Relaxed structures from a DFT study of these cases:
- tetrakis(dimethylamido)molybdenum adsorbed on a full inhibitor layer of acetic acid (bound by AcOH + OH* → C2H3O2* + H2O; 3.4 per nm²) on amorphous SiO2 with 4.1 OH per nm²
- the reaction [C2H3O2]* + Mo(NMe2)4 → NMe2* + [C2H3O2]Mo(NMe2)3 (Mo(NMe2)4 = tetrakis(dimethylamido)molybdenum) at a full inhibitor layer of acetic acid (bound by AcOH + OH* → C2H3O2* + H2O; 3.4 per nm²) on amorphous SiO2 with 4.1 OH per nm²
- the reaction O-H* + Mo(NMe2)4 → O-Mo(NMe2)3* + HNMe2 (Mo(NMe2)4 = tetrakis(dimethylamido)molybdenum) at a full inhibitor layer of acetic acid (bound by AcOH + OH* → C2H3O2* + H2O; 3.4 per nm²) on amorphous SiO2 with 4.1 OH per nm²
- tetrakis(dimethylamido)molybdenum adsorbed on a full inhibitor layer of acetic acid (bound by AcOH + OH* → C2H3O2* + H2O; 3.4 per nm²), less one molecule per cell, on amorphous SiO2 with 4.1 OH per nm²
- the reaction O-H* + Mo(NMe2)4 → O-Mo(NMe2)3* + HNMe2 (Mo(NMe2)4 = tetrakis(dimethylamido)molybdenum) at a full inhibitor layer of acetic acid (bound by AcOH + OH* → C2H3O2* + H2O; 3.4 per nm²), less one molecule per cell, on amorphous SiO2 with 4.1 OH per nm²
- the reaction [C2H3O2]* + Mo(NMe2)4 → NMe2* + [C2H3O2]Mo(NMe2)3 (Mo(NMe2)4 = tetrakis(dimethylamido)molybdenum) at a full inhibitor layer of acetic acid (bound by AcOH + OH* → C2H3O2* + H2O; 3.4 per nm²), less one molecule per cell, on amorphous SiO2 with 4.1 OH per nm²

They can include metastable forms and reference structures, such as a clean host or a free molecule. Learned potentials proposed many of the starting structures, and made any amorphous part.

A slab (C16H44MoN4O64Si29), relaxed in r2SCAN+rVV10 with the first 34 atoms held:
158
Lattice="12.0481 0 0 -0.1842 12.0409 0 0 0 30" pbc="T T F"
H 6.495 8.504 6
H 1.397 2.37 6.221
H 5.891 4.253 6.189
H 11.44 11.547 6.235
O 0.269 11.591 6.618
O 0.771 2.226 6.933
O 8.161 3.645 7.092
H 10.633 4.226 7.212
Si 6.606 3.958 7.436
Si 6.571 8.685 7.449
Si 0.771 0.764 7.654
O 7.192 10.182 7.744
H 2.94 4.14 7.884
Si 9.444 3.98 8.027
O 5.941 2.668 8.148
O 7.549 7.546 8.092
O 5.076 8.57 8.086
O 2.237 0.405 8.21
O 6.488 5.182 8.481
O 9.145 0.083 8.704
O 11.695 0.874 8.784
O 9.067 5.368 8.81
O 3.884 10.753 8.875
O 9.703 2.679 8.951
Si 7.654 6.183 8.968
Si 7.948 10.878 9.001
Si 3.326 0.06 9.346
Si 10.2 1.178 9.301
Si 4.285 9.267 9.312
O 8.806 9.659 9.647
O 2.968 8.441 9.835
O 6.863 11.426 10.101
O 5.329 9.28 10.562
O 2.308 11.819 10.685
Si 3.006 4.303 9.329
O 2.998 5.899 9.463
O 4.468 1.166 9.659
Si 5.356 2.519 9.66
O 4.373 3.749 9.986
O 1.792 3.62 10.159
O 7.315 6.472 10.513
Si 2.846 7.025 10.579
O 6.536 2.64 10.772
O 10.334 1.092 10.911
Si 9.202 9.501 11.219
O 1.4 6.793 11.296
O 10.668 10.076 11.499
O 11.739 3.254 11.567
O 4.137 7.023 11.577
Si 1.307 3.317 11.676
O 9.036 7.979 11.729
Si 7.096 11.488 11.715
O 9.04 3.18 11.764
Si 10.447 2.351 11.933
Si 7.7 7.086 11.946
Si 4.989 8.385 11.914
Si 7.591 2.459 11.987
Si 2.015 0.303 12.13
O 7.907 0.879 12.077
O 8.161 10.358 12.09
O 2.009 1.941 12.204
O 0.314 11.889 12.358
O 6.423 7.934 12.52
O 1.687 4.587 12.661
O 5.853 11.275 12.732
Si 1.151 6.13 12.76
Si 11.373 10.708 12.815
O 3.999 9.208 12.887
O 8.036 5.91 12.987
O 2.771 11.575 13.205
O 11.695 6.085 13.406
O 0.203 9.447 13.354
O 10.67 1.935 13.47
O 7.056 2.863 13.464
O 1.875 7.224 13.735
Si 3.372 10.263 13.943
O 10.321 11.372 13.853
H 4.931 6.146 14.187
H 9.836 3.82 14.286
Si 1.094 8.542 14.345
Si 5.904 11.361 14.378
Si 8.513 5.669 14.511
Si 10.285 0.799 14.604
H 1.737 0.759 14.796
O 6.128 0.852 14.826
Si 7.304 1.954 14.805
O 9.107 4.196 14.79
O 7.227 10.506 14.85
O 8.698 1.151 14.885
Si 11.229 6.566 14.913
O 9.636 6.803 14.875
O 2.268 9.508 14.879
O 4.545 10.714 14.937
H 1.175 2.399 15.045
H 2.925 2.051 15.075
C 4.94 6.513 15.215
H 2.137 4.778 15.278
H 4.316 7.397 15.317
C 1.932 1.682 15.359
O 0.015 7.886 15.378
O 7.193 5.758 15.464
C 6.335 6.825 15.636
H 9.095 9.076 15.705
O 5.005 3.403 15.848
H 4.551 5.692 15.821
O 11.106 0.878 15.928
O 11.462 5.402 16.015
O 6.715 7.852 16.116
O 7.144 2.82 16.21
C 7.547 10.475 16.177
C 1.77 4.83 16.31
C 0.332 4.481 16.389
C 8.872 9.849 16.434
H 9.637 10.628 16.353
H 0.438 10.967 16.478
C 5.969 3.382 16.572
H 1.943 5.849 16.671
N 1.846 1.415 16.773
O 11.93 3.424 16.842
H 2.859 11.705 16.825
H 2.348 4.105 16.883
H 3.924 1.18 17.003
O 6.825 10.97 17.005
H 9.657 2.407 17.211
C 2.987 0.671 17.264
H 8.888 9.446 17.444
H 11.446 9.869 17.409
C 0.199 10.615 17.482
Mo 0.103 1.537 17.667
H 9.177 0.142 17.812
H 1.08 10.101 17.892
C 6.019 3.952 17.953
H 6.846 4.659 18.029
N 9.907 2.078 18.142
H 5.077 4.442 18.188
H 2.932 0.563 18.347
N 11.866 11.735 18.328
H 7.944 1.284 18.365
C 8.989 0.981 18.473
H 6.202 3.15 18.671
H 10.288 4.065 18.706
H 0.527 4.313 18.91
C 9.736 3.201 19.072
H 8.68 3.471 19.177
N 0.793 2.271 19.384
H 10.442 10.629 19.414
H 9.161 0.668 19.502
C 1.049 3.678 19.622
H 2.127 3.904 19.554
C 11.335 11.247 19.583
H 10.131 2.919 20.048
H 0.014 10.612 20.113
H 11.246 0.033 20.238
H 1.423 0.46 20.262
C 1.382 1.522 20.482
H 0.729 3.974 20.632
H 2.411 1.866 20.664
H 0.831 1.669 21.424

A slab (C16H44MoN4O64Si29), relaxed in r2SCAN+rVV10 with the first 34 atoms held:
158
Lattice="12.0481 0 0 -0.1842 12.0409 0 0 0 30" pbc="T T F"
H 6.495 8.504 6
H 1.397 2.37 6.221
H 5.891 4.253 6.189
H 11.44 11.547 6.235
O 0.269 11.591 6.618
O 0.771 2.226 6.933
O 8.161 3.645 7.092
H 10.633 4.226 7.212
Si 6.606 3.958 7.436
Si 6.571 8.685 7.449
Si 0.771 0.764 7.654
O 7.192 10.182 7.744
H 2.94 4.14 7.884
Si 9.444 3.98 8.027
O 5.941 2.668 8.148
O 7.549 7.546 8.092
O 5.076 8.57 8.086
O 2.237 0.405 8.21
O 6.488 5.182 8.481
O 9.145 0.083 8.704
O 11.695 0.874 8.784
O 9.067 5.368 8.81
O 3.884 10.753 8.875
O 9.703 2.679 8.951
Si 7.654 6.183 8.968
Si 7.948 10.878 9.001
Si 3.326 0.06 9.346
Si 10.2 1.178 9.301
Si 4.285 9.267 9.312
O 8.806 9.659 9.647
O 2.968 8.441 9.835
O 6.863 11.426 10.101
O 5.329 9.28 10.562
O 2.308 11.819 10.685
Si 3.014 4.296 9.326
O 3.033 5.894 9.441
O 4.471 1.163 9.658
Si 5.36 2.514 9.663
O 4.377 3.743 9.99
O 1.798 3.616 10.156
O 7.304 6.463 10.513
Si 2.86 7.016 10.556
O 6.528 2.632 10.789
O 10.324 1.091 10.906
O 1.402 6.773 11.237
Si 9.192 9.486 11.222
O 11.723 3.261 11.536
O 10.662 10.036 11.524
O 4.137 7.024 11.571
Si 1.287 3.305 11.664
O 9.019 7.964 11.732
Si 7.093 11.484 11.718
O 9.028 3.174 11.754
Si 10.438 2.356 11.928
Si 7.681 7.077 11.947
Si 4.982 8.389 11.913
Si 7.59 2.455 12
Si 1.989 0.283 12.13
O 7.896 0.873 12.093
O 8.157 10.353 12.093
O 1.969 1.921 12.204
O 0.299 11.837 12.35
O 6.416 7.943 12.516
O 1.671 4.576 12.647
Si 1.141 6.12 12.696
O 5.853 11.264 12.741
Si 11.366 10.665 12.84
O 3.995 9.214 12.885
O 7.983 5.902 13.003
O 2.72 11.56 13.231
O 11.669 6.128 13.292
O 10.709 1.869 13.422
O 0.175 9.4 13.404
O 7.068 2.859 13.487
O 1.881 7.196 13.68
H 5.286 5.693 13.771
O 10.336 11.326 13.902
Si 3.353 10.251 13.952
Si 1.102 8.484 14.348
Si 5.896 11.354 14.387
Si 8.481 5.663 14.518
H 4.234 6.942 14.518
Si 10.319 0.792 14.584
O 9.096 4.183 14.719
C 4.972 6.166 14.701
O 6.161 0.843 14.838
Si 7.346 1.938 14.816
Si 11.239 6.491 14.832
O 8.734 1.126 14.884
H 1.456 1.806 14.934
O 9.653 6.752 14.878
O 2.276 9.45 14.88
O 7.182 10.454 14.886
O 4.516 10.743 14.938
H 3.107 1.146 15.073
H 9.943 4.134 15.186
H 4.535 5.369 15.307
C 6.132 6.728 15.445
O 0.06 7.754 15.384
H 2.117 5.511 15.511
O 7.211 5.859 15.516
C 2.345 1.755 15.567
H 2.773 2.76 15.652
O 11.455 5.17 15.784
H 9.55 10.019 15.84
O 11.173 0.95 15.881
O 5.078 3.36 15.964
O 6.165 7.778 16.016
O 7.226 2.786 16.243
H 8.558 8.615 16.216
C 7.505 10.441 16.212
H 0.609 10.971 16.298
C 0.452 4.5 16.378
C 1.735 5.232 16.498
C 8.741 9.657 16.477
C 6.065 3.334 16.657
O 0.211 3.363 16.779
N 1.997 1.194 16.86
H 3.292 11.723 16.949
H 2.477 4.608 16.985
O 6.842 11.027 17.029
H 1.605 6.165 17.059
H 11.519 9.84 17.054
H 9.801 2.244 17.168
C 0.292 10.542 17.246
C 3.122 0.551 17.515
H 9.01 9.735 17.527
H 3.977 1.237 17.597
Mo 0.221 1.414 17.605
H 1.127 9.959 17.664
H 9.273 0.137 18.043
C 6.146 3.899 18.039
H 6.874 4.712 18.049
N 10.051 2.08 18.142
N -0.12 11.591 18.165
H 5.171 4.274 18.34
H 2.563 3.097 18.417
H 2.833 0.23 18.516
H 8.083 1.351 18.534
H 10.571 4.085 18.491
C 9.13 1.044 18.626
H 6.487 3.137 18.74
H 8.851 3.721 18.764
C 9.871 3.341 18.869
H 10.644 10.292 19.226
N 0.891 2.204 19.301
C 1.971 3.172 19.328
H 1.604 4.207 19.423
C 11.473 10.995 19.399
H 9.344 0.829 19.674
H 10.072 3.182 19.927
H 0.234 10.42 19.875
H 11.135 11.747 20.104
H 2.634 2.99 20.186
H 11.459 1.509 20.621
C 0.341 2.073 20.631
H 0.127 3.057 21.077
H 1.043 1.564 21.308

A slab (C14H37MoN3O64Si29), relaxed in r2SCAN+rVV10 with the first 34 atoms held:
148
Lattice="12.0481 0 0 -0.1842 12.0409 0 0 0 30" pbc="T T F"
H 6.495 8.504 6
H 1.397 2.37 6.221
H 5.891 4.253 6.189
H 11.44 11.547 6.235
O 0.269 11.591 6.618
O 0.771 2.226 6.933
O 8.161 3.645 7.092
H 10.633 4.226 7.212
Si 6.606 3.958 7.436
Si 6.571 8.685 7.449
Si 0.771 0.764 7.654
O 7.192 10.182 7.744
H 2.94 4.14 7.884
Si 9.444 3.98 8.027
O 5.941 2.668 8.148
O 7.549 7.546 8.092
O 5.076 8.57 8.086
O 2.237 0.405 8.21
O 6.488 5.182 8.481
O 9.145 0.083 8.704
O 11.695 0.874 8.784
O 9.067 5.368 8.81
O 3.884 10.753 8.875
O 9.703 2.679 8.951
Si 7.654 6.183 8.968
Si 7.948 10.878 9.001
Si 3.326 0.06 9.346
Si 10.2 1.178 9.301
Si 4.285 9.267 9.312
O 8.806 9.659 9.647
O 2.968 8.441 9.835
O 6.863 11.426 10.101
O 5.329 9.28 10.562
O 2.308 11.819 10.685
Si 3.012 4.293 9.329
O 2.993 5.887 9.481
O 4.472 1.166 9.663
Si 5.364 2.518 9.665
O 4.384 3.75 9.989
O 1.803 3.569 10.131
O 7.308 6.464 10.517
Si 2.838 7.027 10.582
O 6.544 2.645 10.789
O 10.322 1.074 10.903
Si 9.214 9.485 11.211
O 1.383 6.806 11.282
O 11.736 3.245 11.532
O 10.699 10.013 11.474
Si 1.305 3.297 11.649
O 4.123 7.036 11.588
O 9.027 7.968 11.718
Si 7.101 11.466 11.719
O 9.058 3.158 11.832
Si 10.476 2.317 11.931
Si 7.678 7.104 11.947
Si 4.97 8.403 11.92
Si 7.591 2.436 12.008
Si 2.005 0.285 12.138
O 7.903 0.863 12.072
O 8.188 10.357 12.086
O 1.975 1.922 12.215
O 0.32 11.82 12.344
O 6.41 7.964 12.514
O 1.706 4.58 12.599
Si 1.157 6.117 12.739
Si 11.395 10.628 12.801
O 5.877 11.244 12.758
O 3.98 9.244 12.877
O 7.996 5.965 13.029
O 2.741 11.606 13.263
O 10.747 1.832 13.424
O 11.717 6.05 13.405
O 0.205 9.369 13.365
O 7.099 2.837 13.503
H 9.271 3.812 13.722
O 1.912 7.188 13.715
O 10.325 11.278 13.826
H 5.229 5.797 13.947
Si 3.357 10.274 13.964
Si 1.118 8.481 14.359
Si 5.914 11.337 14.407
Si 10.324 0.721 14.548
Si 8.549 5.696 14.524
O 9.255 4.247 14.583
O 6.167 0.833 14.843
O 8.752 1.075 14.835
Si 7.37 1.901 14.834
H 1.959 4.575 14.908
C 5.015 6.207 14.935
Si 11.278 6.47 14.939
O 9.693 6.784 14.943
H 4.283 7.009 14.872
O 2.271 9.48 14.882
O 7.207 10.454 14.912
O 4.533 10.728 14.954
O 0.08 7.787 15.404
H 4.621 5.378 15.527
O 7.287 5.765 15.551
C 6.264 6.7 15.58
H 9.464 9.701 15.641
O 11.21 0.761 15.835
C 1.788 4.485 15.983
O 11.541 5.282 16.014
O 6.411 7.75 16.132
O 7.329 2.77 16.232
O 5.147 3.303 16.228
C 7.576 10.527 16.229
H 2.376 3.645 16.342
C 0.347 4.261 16.275
H -0.158 10.588 16.306
H 2.133 5.413 16.448
C 8.836 9.791 16.523
C 6.216 3.298 16.787
O 11.935 3.255 16.793
H 2.49 0.002 16.918
H 8.561 8.788 16.855
H 3.674 1.308 17.003
O 6.918 11.14 17.029
C 0.097 10.317 17.332
H 9.363 10.305 17.325
H 1.137 9.96 17.358
C 2.902 0.774 17.572
Mo 0.009 1.265 17.593
H 11.513 9.471 17.632
N 1.86 1.685 18.018
C 6.487 3.854 18.147
H 7.289 4.591 18.083
N -0.092 11.46 18.205
H 3.391 0.27 18.417
H 3.187 3.288 18.352
H 9.589 3.616 18.506
H 5.587 4.308 18.552
H 8.7 1.215 18.686
N 10.713 1.854 18.837
C 2.356 2.76 18.842
H 6.833 3.054 18.803
H 11.264 3.878 19.016
C 10.396 3.239 19.149
H 1.561 3.479 19.05
H 9.674 11.984 19.081
C 9.611 0.986 19.255
C 0.115 11.085 19.592
H 2.734 2.382 19.804
H 1.145 10.741 19.761
H 11.497 10.261 19.888
H 10.063 3.317 20.192
H -0.073 11.938 20.244
H 9.389 1.131 20.32

A slab (C8H20O64Si29), relaxed in r2SCAN+rVV10 with the first 34 atoms held:
121
Lattice="12.0481 0 0 -0.1842 12.0409 0 0 0 27.5" pbc="T T F"
H 6.495 8.504 6
H 1.397 2.37 6.221
H 5.891 4.253 6.189
H 11.44 11.547 6.235
O 0.269 11.591 6.618
O 0.771 2.226 6.933
O 8.161 3.645 7.092
H 10.633 4.226 7.212
Si 6.606 3.958 7.436
Si 6.571 8.685 7.449
Si 0.771 0.764 7.654
O 7.192 10.182 7.743
H 2.94 4.14 7.884
Si 9.444 3.98 8.027
O 5.941 2.668 8.148
O 7.549 7.546 8.092
O 5.076 8.57 8.086
O 2.237 0.405 8.21
O 6.488 5.182 8.481
O 9.145 0.083 8.704
O 11.695 0.874 8.784
O 9.067 5.368 8.81
O 3.884 10.753 8.875
O 9.703 2.679 8.951
Si 7.654 6.183 8.968
Si 7.948 10.878 9
Si 3.326 0.06 9.347
Si 10.2 1.178 9.301
Si 4.285 9.267 9.312
O 8.806 9.659 9.647
O 2.968 8.441 9.835
O 6.863 11.426 10.101
O 5.329 9.28 10.562
O 2.308 11.819 10.685
Si 3.004 4.299 9.329
O 2.997 5.892 9.481
O 4.475 1.165 9.666
Si 5.358 2.523 9.66
O 4.375 3.75 9.989
O 1.797 3.57 10.131
O 7.312 6.468 10.516
Si 2.84 7.027 10.591
O 6.555 2.676 10.765
O 10.331 1.083 10.905
Si 9.212 9.498 11.215
O 1.407 6.782 11.314
O 10.694 10.031 11.487
O 11.754 3.248 11.571
O 4.132 7.041 11.59
Si 1.329 3.305 11.663
O 9.023 7.984 11.726
Si 7.1 11.483 11.714
Si 10.492 2.32 11.938
O 9.074 3.166 11.854
Si 7.674 7.115 11.944
Si 4.968 8.41 11.927
O 7.903 0.886 12.033
Si 7.595 2.457 11.982
Si 2.017 0.287 12.139
O 8.197 10.385 12.093
O 1.992 1.92 12.213
O 0.328 11.824 12.353
O 6.412 7.973 12.514
O 1.757 4.568 12.609
Si 1.219 6.099 12.792
Si 11.43 10.611 12.805
O 5.878 11.28 12.755
O 3.991 9.261 12.884
O 7.993 5.969 13.022
O 0.236 9.351 13.344
O 2.755 11.613 13.26
O 10.753 1.8 13.431
O 11.756 6.053 13.414
O 7.065 2.858 13.467
H 9.266 3.857 13.706
O 1.962 7.223 13.713
H 5.392 5.195 13.851
O 10.393 11.248 13.891
Si 3.361 10.282 13.976
Si 1.151 8.485 14.364
Si 5.896 11.374 14.403
Si 10.243 0.688 14.5
Si 8.554 5.733 14.517
O 9.224 4.26 14.583
O 8.667 1.02 14.7
O 6.102 0.882 14.83
Si 7.333 1.913 14.785
C 5.073 5.521 14.844
H 4.094 5.99 14.792
Si 11.307 6.493 14.93
O 9.722 6.793 14.919
O 2.265 9.517 14.899
O 7.177 10.482 14.915
O 4.532 10.751 14.963
C 6.077 6.469 15.404
O 0.097 7.808 15.404
H 5.031 4.624 15.465
O 1.62 4.947 15.492
O 7.333 5.896 15.575
O 5.886 7.6 15.737
H 9.433 9.581 15.733
O 10.966 0.823 15.93
O 11.529 5.293 16.048
O 7.219 2.833 16.136
C 0.668 4.657 16.179
C 7.586 10.518 16.222
H 8.212 8.527 16.428
H 10.428 1.356 16.544
C 8.656 9.522 16.495
H 0.298 2.66 16.7
O 7.102 11.287 17.011
C 8.044 2.962 17.199
C 0.64 3.571 17.198
O 9.144 2.471 17.259
H 9.069 9.684 17.486
H 1.644 3.395 17.576
H 7.197 4.779 17.876
H 11.989 3.793 18.001
C 7.421 3.788 18.274
H 6.476 3.335 18.574
H 8.092 3.863 19.123

A slab (C16H44MoN4O64Si29), relaxed in r2SCAN+rVV10 with the first 34 atoms held:
158
Lattice="12.0481 0 0 -0.1842 12.0409 0 0 0 30" pbc="T T F"
H 6.495 8.504 6
H 1.397 2.37 6.221
H 5.891 4.253 6.189
H 11.44 11.547 6.236
O 0.269 11.591 6.618
O 0.771 2.226 6.933
O 8.161 3.645 7.092
H 10.633 4.226 7.212
Si 6.606 3.958 7.436
Si 6.571 8.685 7.449
Si 0.771 0.764 7.654
O 7.192 10.182 7.744
H 2.94 4.14 7.884
Si 9.444 3.98 8.027
O 5.941 2.668 8.148
O 7.549 7.546 8.092
O 5.076 8.57 8.086
O 2.237 0.405 8.21
O 6.488 5.182 8.481
O 9.145 0.083 8.704
O 11.695 0.874 8.784
O 9.067 5.368 8.81
O 3.884 10.753 8.875
O 9.703 2.679 8.951
Si 7.654 6.183 8.968
Si 7.948 10.878 9.001
Si 3.326 0.06 9.346
Si 10.2 1.178 9.301
Si 4.285 9.267 9.312
O 8.806 9.659 9.647
O 2.968 8.441 9.835
O 6.863 11.426 10.101
O 5.329 9.28 10.562
O 2.308 11.819 10.685
Si 3.005 4.301 9.332
O 2.997 5.895 9.478
O 4.475 1.165 9.667
Si 5.361 2.523 9.663
O 4.374 3.748 9.988
O 1.796 3.594 10.154
O 7.304 6.473 10.512
Si 2.843 7.028 10.591
O 6.55 2.671 10.778
O 10.328 1.078 10.903
Si 9.214 9.489 11.211
O 1.409 6.794 11.314
O 10.702 10.02 11.452
O 11.752 3.234 11.588
O 4.135 7.037 11.588
Si 1.324 3.311 11.681
O 9.021 7.977 11.725
Si 7.108 11.479 11.714
Si 10.485 2.306 11.944
O 9.073 3.16 11.863
Si 7.678 7.099 11.947
Si 4.974 8.402 11.922
O 7.915 0.88 12.028
Si 7.594 2.449 11.995
Si 2.017 0.297 12.135
O 8.201 10.377 12.092
O 2.009 1.932 12.223
O 0.317 11.859 12.321
O 6.416 7.969 12.52
O 1.718 4.576 12.647
Si 1.168 6.116 12.78
Si 11.457 10.607 12.755
O 5.89 11.286 12.769
O 3.996 9.252 12.883
O 8.005 5.939 13.002
O 0.342 9.38 13.232
O 2.746 11.611 13.26
O 10.742 1.772 13.433
O 11.704 6.081 13.377
O 7.072 2.82 13.49
H 9.289 3.862 13.716
O 1.919 7.177 13.765
O 10.408 11.204 13.848
Si 3.353 10.276 13.967
Si 1.13 8.498 14.344
Si 5.904 11.366 14.416
Si 10.258 0.632 14.486
Si 8.556 5.737 14.51
O 9.208 4.257 14.595
O 8.683 0.966 14.709
H 0.008 3.76 14.661
Si 7.365 1.889 14.812
O 6.129 0.857 14.889
H 3.2 4.389 14.948
Si 11.298 6.51 14.93
O 9.69 6.83 14.889
O 2.271 9.5 14.896
O 7.203 10.477 14.917
O 4.536 10.727 14.955
H 6.003 8.156 15.062
H 4.953 4.432 15.224
O -0.022 7.936 15.329
O 7.284 5.888 15.519
C 0.003 3.946 15.734
C 3.989 4.145 15.656
H 9.129 9.104 15.73
H 4.029 3.073 15.847
H 4.932 6.991 15.815
O 11.015 0.707 15.9
N 11.808 5.344 16.02
C 5.775 7.656 16.007
H 0.973 3.642 16.145
O 7.294 2.811 16.159
H 11.277 3.315 16.178
C 7.562 10.487 16.243
C 6.981 6.882 16.416
H 10.536 1.257 16.544
C 8.874 9.829 16.498
H 9.646 10.604 16.504
H 5.51 8.392 16.761
C 3.816 4.893 16.941
O 3.063 5.945 16.963
O 6.862 11.012 17.069
C 8.138 2.891 17.219
O 9.189 2.297 17.27
H 1.864 8.262 17.327
C 11.782 5.63 17.445
O 7.651 7.057 17.395
H 8.854 9.364 17.481
H 11.62 6.693 17.628
H 10.988 5.063 17.949
H 0.693 5.355 17.896
O 4.404 4.551 17.992
H 7.939 4.823 18.012
H 6.544 3.803 18.315
C 7.632 3.805 18.274
C 1.67 8.736 18.289
H 2.114 9.743 18.28
H 0.584 8.868 18.4
Mo 3.339 6.378 19.026
H 6.309 8.681 18.966
H 4.588 9.105 18.979
H 8.084 3.545 19.228
N 2.224 7.917 19.355
C 5.364 8.549 19.505
N 5.018 7.137 19.606
H 7.012 6.497 19.789
N 2.481 5.121 20.213
H 0.523 4.313 20.273
H 5.789 5.334 20.34
H 0.61 6.086 20.274
C 6.048 6.391 20.302
H 4.142 3.852 20.376
H 2.58 3.03 20.486
H 5.486 8.986 20.505
C 1.087 5.18 20.641
C 1.953 8.505 20.658
H 2.377 9.516 20.732
C 3.128 3.941 20.76
H 0.873 8.594 20.842
H 6.171 6.763 21.329
H 2.39 7.886 21.442
H 1.027 5.167 21.738
H 3.16 3.99 21.856

A slab (C8H23NO62Si29), relaxed in r2SCAN+rVV10 with the first 34 atoms held:
123
Lattice="12.0481 0 0 -0.1842 12.0409 0 0 0 30" pbc="T T F"
H 6.495 8.504 6
H 1.397 2.37 6.221
H 5.891 4.253 6.189
H 11.44 11.547 6.235
O 0.269 11.591 6.618
O 0.771 2.226 6.933
O 8.161 3.645 7.092
H 10.633 4.226 7.212
Si 6.606 3.958 7.436
Si 6.571 8.685 7.449
Si 0.771 0.764 7.654
O 7.192 10.182 7.744
H 2.94 4.14 7.884
Si 9.444 3.98 8.027
O 5.941 2.668 8.148
O 7.549 7.546 8.092
O 5.076 8.57 8.086
O 2.237 0.405 8.21
O 6.488 5.182 8.481
O 9.145 0.083 8.704
O 11.695 0.874 8.784
O 9.067 5.368 8.81
O 3.884 10.753 8.875
O 9.703 2.679 8.951
Si 7.654 6.183 8.968
Si 7.948 10.878 9.001
Si 3.326 0.06 9.346
Si 10.2 1.178 9.301
Si 4.285 9.267 9.312
O 8.806 9.659 9.647
O 2.968 8.441 9.835
O 6.863 11.426 10.101
O 5.329 9.28 10.562
O 2.308 11.819 10.685
Si 3.003 4.301 9.333
O 3 5.894 9.481
O 4.476 1.165 9.666
Si 5.36 2.522 9.662
O 4.373 3.747 9.99
O 1.793 3.595 10.155
O 7.316 6.466 10.518
Si 2.847 7.029 10.591
O 6.552 2.675 10.773
O 10.325 1.076 10.903
Si 9.218 9.495 11.21
O 1.411 6.797 11.313
O 10.704 10.029 11.453
O 11.754 3.229 11.596
O 4.136 7.039 11.591
Si 1.326 3.309 11.683
O 9.028 7.982 11.724
Si 7.102 11.473 11.714
Si 10.486 2.3 11.949
O 9.075 3.156 11.86
Si 7.682 7.112 11.947
Si 4.972 8.409 11.927
O 7.9 0.877 12.036
Si 7.595 2.449 11.988
Si 2.017 0.294 12.137
O 8.206 10.383 12.092
O 2.011 1.93 12.222
O 0.316 11.859 12.327
O 6.416 7.971 12.514
O 1.722 4.577 12.646
Si 1.169 6.115 12.774
Si 11.453 10.61 12.762
O 5.88 11.26 12.754
O 3.983 9.253 12.881
O 8.002 5.969 13.028
O 0.326 9.373 13.24
O 2.74 11.606 13.261
O 10.735 1.763 13.437
O 11.703 6.087 13.367
O 7.077 2.84 13.48
H 9.256 3.844 13.731
H 5.473 5.184 13.794
O 1.921 7.175 13.766
O 10.404 11.202 13.86
Si 3.351 10.274 13.974
Si 1.131 8.5 14.345
Si 5.894 11.353 14.402
Si 10.245 0.63 14.497
Si 8.569 5.74 14.526
H 11.939 3.729 14.63
O 9.225 4.259 14.603
O 8.671 0.974 14.707
H 4.132 5.975 14.674
O 6.105 0.861 14.827
Si 7.344 1.881 14.79
C 5.106 5.503 14.773
Si 11.337 6.491 14.937
O 9.731 6.786 14.941
O 2.264 9.502 14.899
O 7.167 10.451 14.917
O 4.524 10.742 14.958
O 0 7.921 15.345
H 5.042 4.602 15.387
C 6.076 6.452 15.393
O 7.336 5.906 15.577
C 0.037 3.918 15.691
H 9.424 9.549 15.732
O 5.842 7.564 15.764
O 10.987 0.71 15.917
H 1.038 3.569 15.97
N 11.948 5.332 15.989
O 7.232 2.801 16.141
H 11.348 3.326 16.238
C 7.579 10.494 16.224
H 8.209 8.505 16.45
C 8.652 9.502 16.5
H 10.509 1.264 16.555
O 7.094 11.265 17.01
O 9.166 2.433 17.245
C 8.068 2.928 17.199
C 0.077 5.629 17.403
H 9.073 9.678 17.485
H -0.031 6.697 17.591
H 1.078 5.328 17.731
H 7.254 4.755 17.887
H 11.393 5.089 18.016
C 7.457 3.757 18.278
H 6.502 3.322 18.573
H 8.128 3.812 19.129
